Relaxed surfaces of TiSi2 (Cmcm)

Miller indices refer to the conventional cell with roughly a = 3.5 Å, b = 13.5 Å, c = 3.6 Å. A slab's termination, or an adsorbate's site, needn't be the most stable one. Unless it was free, the lattice is the bulk crystal's, which may come from another functional.

A (131) slab with O added as an adsorbate (OSi16Ti8), relaxed in RPBE with the first 12 atoms held:
25
Lattice="5.0685 0 0 -1.2989 7.8231 0 0 0 21.6692" pbc="T T F"
Si 3.12 2.916 5.945
Si 4.451 0.929 6.199
Si -0.652 5.741 6.216
Si 1.877 5.762 6.214
Ti 1.931 0.353 6.272
Ti 0.603 3.363 6.488
Si 0.619 1.544 8.289
Si 1.889 4.542 8.448
Ti 3.144 6.933 8.362
Si -0.639 4.554 8.471
Ti 3.18 2.149 8.555
Si 0.614 7.346 8.64
Si 3.145 0.466 10.538
Ti 0.609 5.677 10.605
Si 1.89 3.271 10.725
Si 4.408 3.274 10.7
Ti 0.617 0.918 10.771
Si 3.163 6.282 10.909
Ti 3.086 4.474 12.765
Si -0.663 7.092 12.9
Si 1.865 2.014 12.983
Si 4.416 2.073 12.983
Ti 1.86 7.419 12.955
Si 0.486 4.905 13.143
O 1.828 5.46 14.04

A (131) slab with O added as an adsorbate (OSi16Ti8), relaxed in RPBE with the first 12 atoms held:
25
Lattice="5.0685 0 0 -1.2989 7.8231 0 0 0 21.6692" pbc="T T F"
Si 3.12 2.916 5.945
Si 4.451 0.929 6.199
Si -0.652 5.741 6.216
Si 1.877 5.762 6.214
Ti 1.931 0.353 6.272
Ti 0.603 3.363 6.488
Si 0.619 1.544 8.289
Si 1.889 4.542 8.448
Ti 3.144 6.933 8.362
Si -0.639 4.554 8.471
Ti 3.18 2.149 8.555
Si 0.614 7.346 8.64
Si 3.159 0.448 10.573
Si 1.87 3.284 10.643
Ti 0.616 5.667 10.621
Si 4.391 3.264 10.667
Ti 0.618 0.899 10.837
Si 3.155 6.216 10.832
Ti 3.169 4.434 12.682
Si 1.788 2.234 12.812
Si -0.61 6.755 12.837
Ti 1.915 7.475 13.028
Si 4.432 2.204 13.112
Si 0.667 4.819 13.317
O 3.948 0.952 14.176

A (131) slab with O added as an adsorbate (OSi16Ti8), relaxed in RPBE with the first 12 atoms held:
25
Lattice="5.0685 0 0 -1.2989 7.8231 0 0 0 21.6692" pbc="T T F"
Si 3.12 2.916 5.945
Si 4.451 0.929 6.199
Si -0.652 5.741 6.216
Si 1.877 5.762 6.214
Ti 1.931 0.353 6.272
Ti 0.603 3.363 6.488
Si 0.619 1.544 8.289
Si 1.889 4.542 8.448
Ti 3.144 6.933 8.362
Si -0.639 4.554 8.471
Ti 3.18 2.149 8.555
Si 0.614 7.346 8.64
Si 3.165 0.445 10.501
Ti 0.638 5.661 10.608
Si 1.903 3.283 10.749
Si 4.431 3.285 10.695
Ti 0.633 0.898 10.83
Si 3.189 6.268 10.848
Ti 3.181 4.526 12.74
Si 4.479 2.16 12.938
Si -0.412 6.854 12.906
Ti 1.997 7.521 12.932
Si 1.931 2.058 13.018
Si 0.677 4.646 13.186
O 3.323 6.528 13.934

A (131) slab with CO added as an adsorbate (COSi16Ti8), relaxed in RPBE with the first 12 atoms held:
26
Lattice="5.0685 0 0 -1.2989 7.8231 0 0 0 21.6692" pbc="T T F"
Si 3.12 2.916 5.945
Si 4.451 0.929 6.199
Si -0.652 5.741 6.216
Si 1.877 5.762 6.214
Ti 1.931 0.353 6.272
Ti 0.603 3.363 6.488
Si 0.619 1.544 8.289
Si 1.889 4.542 8.448
Ti 3.144 6.933 8.362
Si -0.639 4.554 8.471
Ti 3.18 2.149 8.555
Si 0.614 7.346 8.64
Si 3.153 0.465 10.528
Ti 0.599 5.677 10.603
Si 1.883 3.284 10.716
Si 4.416 3.275 10.688
Ti 0.626 0.896 10.826
Si 3.159 6.281 10.906
Ti 3.165 4.452 12.691
Si 1.903 2.078 12.948
Si 4.428 2.12 12.92
Ti 1.837 7.496 12.945
Si -0.685 6.879 12.993
Si 0.644 4.893 13.214
C 3.245 0.055 15.023
O 3.307 0.267 16.158

A (131) slab with CO added as an adsorbate (COSi16Ti8), relaxed in RPBE with the first 12 atoms held:
26
Lattice="5.0685 0 0 -1.2989 7.8231 0 0 0 21.6692" pbc="T T F"
Si 3.12 2.916 5.945
Si 4.451 0.929 6.199
Si -0.652 5.741 6.216
Si 1.877 5.762 6.214
Ti 1.931 0.353 6.272
Ti 0.603 3.363 6.488
Si 0.619 1.544 8.289
Si 1.889 4.542 8.448
Ti 3.144 6.933 8.362
Si -0.639 4.554 8.471
Ti 3.18 2.149 8.555
Si 0.614 7.346 8.64
Si 3.159 0.447 10.533
Ti 0.606 5.663 10.625
Si 4.428 3.245 10.711
Si 1.873 3.257 10.696
Ti 0.635 0.898 10.762
Si 3.152 6.255 10.883
Ti 2.999 4.505 12.776
Si -0.597 6.884 12.845
Si 1.866 2.035 12.937
Si 4.463 2.016 13.005
Ti 1.944 7.494 13.017
Si 0.483 4.518 13.112
C 2.259 5.596 14.296
O 1.875 6.52 15.012

A (010) slab with O added as an adsorbate (OSi16Ti8), relaxed in RPBE with the first 16 atoms held:
25
Lattice="3.569 3.5989 0 -3.569 3.5989 0 0 0 26.7636" pbc="T T F"
Si 0 0.9 6.231
Si 0 4.499 6.231
Ti -1.784 2.699 6.725
Ti 1.784 2.699 6.725
Si 0 2.699 8.713
Si -1.784 4.499 8.71
Si 1.784 4.499 8.71
Si 0 6.298 8.713
Ti 0 0.9 10.729
Ti 0 4.499 10.729
Si -1.784 2.699 11.324
Si 1.784 2.699 11.324
Si -1.784 4.499 12.94
Si 1.784 4.499 12.94
Ti 0 2.699 13.534
Ti 0 6.298 13.534
Si 1.817 2.699 15.475
Si -0.007 0.913 15.579
Si -0.007 4.486 15.579
Si -1.796 2.699 15.652
Ti 1.787 4.151 17.583
Ti -1.782 4.846 17.583
Si 0.472 6.298 17.982
Si -0.568 2.699 18.24
O 1.057 2.699 18.837

A (010) slab with O added as an adsorbate (OSi16Ti8), relaxed in RPBE with the first 16 atoms held:
25
Lattice="3.569 3.5989 0 -3.569 3.5989 0 0 0 26.7636" pbc="T T F"
Si 0 0.9 6.231
Si 0 4.499 6.231
Ti -1.784 2.699 6.725
Ti 1.784 2.699 6.725
Si 0 2.699 8.713
Si -1.784 4.499 8.71
Si 1.784 4.499 8.71
Si 0 6.298 8.713
Ti 0 0.9 10.729
Ti 0 4.499 10.729
Si -1.784 2.699 11.324
Si 1.784 2.699 11.324
Si -1.784 4.499 12.94
Si 1.784 4.499 12.94
Ti 0 2.699 13.534
Ti 0 6.298 13.534
Si 0 4.499 15.544
Si 0 0.9 15.599
Si -1.784 2.699 15.565
Si 1.784 2.699 15.565
Ti -1.696 4.499 17.532
Ti 1.696 4.499 17.532
Si 0 2.566 18.136
Si 0 6.432 18.136
O 0 0.9 18.96

A (010) slab with CO added as an adsorbate (COSi16Ti8), relaxed in RPBE with the first 16 atoms held:
26
Lattice="3.569 3.5989 0 -3.569 3.5989 0 0 0 26.7636" pbc="T T F"
Si 0 0.9 6.231
Si 0 4.499 6.231
Ti -1.784 2.699 6.725
Ti 1.784 2.699 6.725
Si 0 2.699 8.713
Si -1.784 4.499 8.71
Si 1.784 4.499 8.71
Si 0 6.298 8.713
Ti 0 0.9 10.729
Ti 0 4.499 10.729
Si -1.784 2.699 11.324
Si 1.784 2.699 11.324
Si -1.784 4.499 12.94
Si 1.784 4.499 12.94
Ti 0 2.699 13.534
Ti 0 6.298 13.534
Si -0.003 0.9 15.546
Si -1.785 2.695 15.547
Si 1.784 2.703 15.547
Si 0.003 4.499 15.547
Ti 1.785 4.499 17.491
Ti -1.785 4.499 17.639
Si 0 2.699 17.963
Si 0 6.298 17.963
C -1.796 4.499 19.744
O -1.802 4.499 20.902

A (010) slab with CO added as an adsorbate (COSi16Ti8), relaxed in RPBE with the first 16 atoms held:
26
Lattice="3.569 3.5989 0 -3.569 3.5989 0 0 0 26.7636" pbc="T T F"
Si 0 0.9 6.231
Si 0 4.499 6.231
Ti -1.784 2.699 6.725
Ti 1.784 2.699 6.725
Si 0 2.699 8.713
Si -1.784 4.499 8.71
Si 1.784 4.499 8.71
Si 0 6.298 8.713
Ti 0 0.9 10.729
Ti 0 4.499 10.729
Si -1.784 2.699 11.324
Si 1.784 2.699 11.324
Si -1.784 4.499 12.94
Si 1.784 4.499 12.94
Ti 0 2.699 13.534
Ti 0 6.298 13.534
Si 0 0.899 15.569
Si -1.786 2.699 15.571
Si 1.786 2.699 15.569
Si 0 4.5 15.569
Ti -1.786 4.499 17.543
Ti 1.783 4.498 17.543
Si -0.002 6.298 18.047
Si -0.001 2.699 18.42
C 0.013 2.699 20.265
O 0.026 2.699 21.427
